Computed properties of MgAlCH (P4/mmm)

The formula and the starting structure were drawn at random, so another structure may well be more stable.

Method
VASP relaxed the cell in PBEsol, with PBE PAW potentials (H, C, Mg, Al), a 520 eV cutoff, Gaussian smearing of 0.1 eV. A copy was also relaxed with the machine-learned potential SevenNet-0 and r2SCAN (VASP).

Computing times, on virtual CPUs of a shared server
Method | k-points | One run
PBEsol (VASP) | 12×12×9 | 30 s on 1 CPU
r2SCAN (VASP) | 12×12×9 | 2.2 min on 1 CPU
SevenNet-0 | n/a | under 1 s on 1 CPU
One run is the wall time to compute the 4-atom cell from scratch, at fixed geometry with those k-points, plus any analysis of its bands, orbitals and charges, which differs between methods.

The density of states is a broadened average over interpolated bands, and can be 20% or more from the value at the Fermi level itself. The formation energy's elemental references include diamond-cubic C. The k-mesh alone can make changes of about 3% in the density of states, so its trend here is hardly resolved.

Structure
The crystal is tetragonal (P4/mmm). Its primitive cell in fractional coordinates:
a, b, c = 3.022, 3.022, 4.325 Å; α, β, γ = 90°, 90°, 90°
H 0 0 0.5
C 0.5 0.5 0
Mg 0.5 0.5 0.5
Al 0 0 0

Properties
Property | PBEsol | SevenNet-0 | r2SCAN
Formation energy (eV/atom) | 0.098 | −0.006 | 0.041
Volume per atom (Å³) | 9.87 | 9.59 | 9.79
Bulk modulus (GPa) | 126 | 173 | n/a
Density of states at E_F (states/eV per atom) | 0.11 | n/a | 0.07
Shear modulus (GPa) | 82 | 87 | n/a
Highest phonon at Γ (cm⁻¹) | 899 | 1109 | 925

It has no band gap in PBEsol, and the states at the Fermi level are mainly C p.

Stability
At 0 K, PBEsol finds no imaginary vibration at the zone centre. In PBEsol it is unstable against its elements.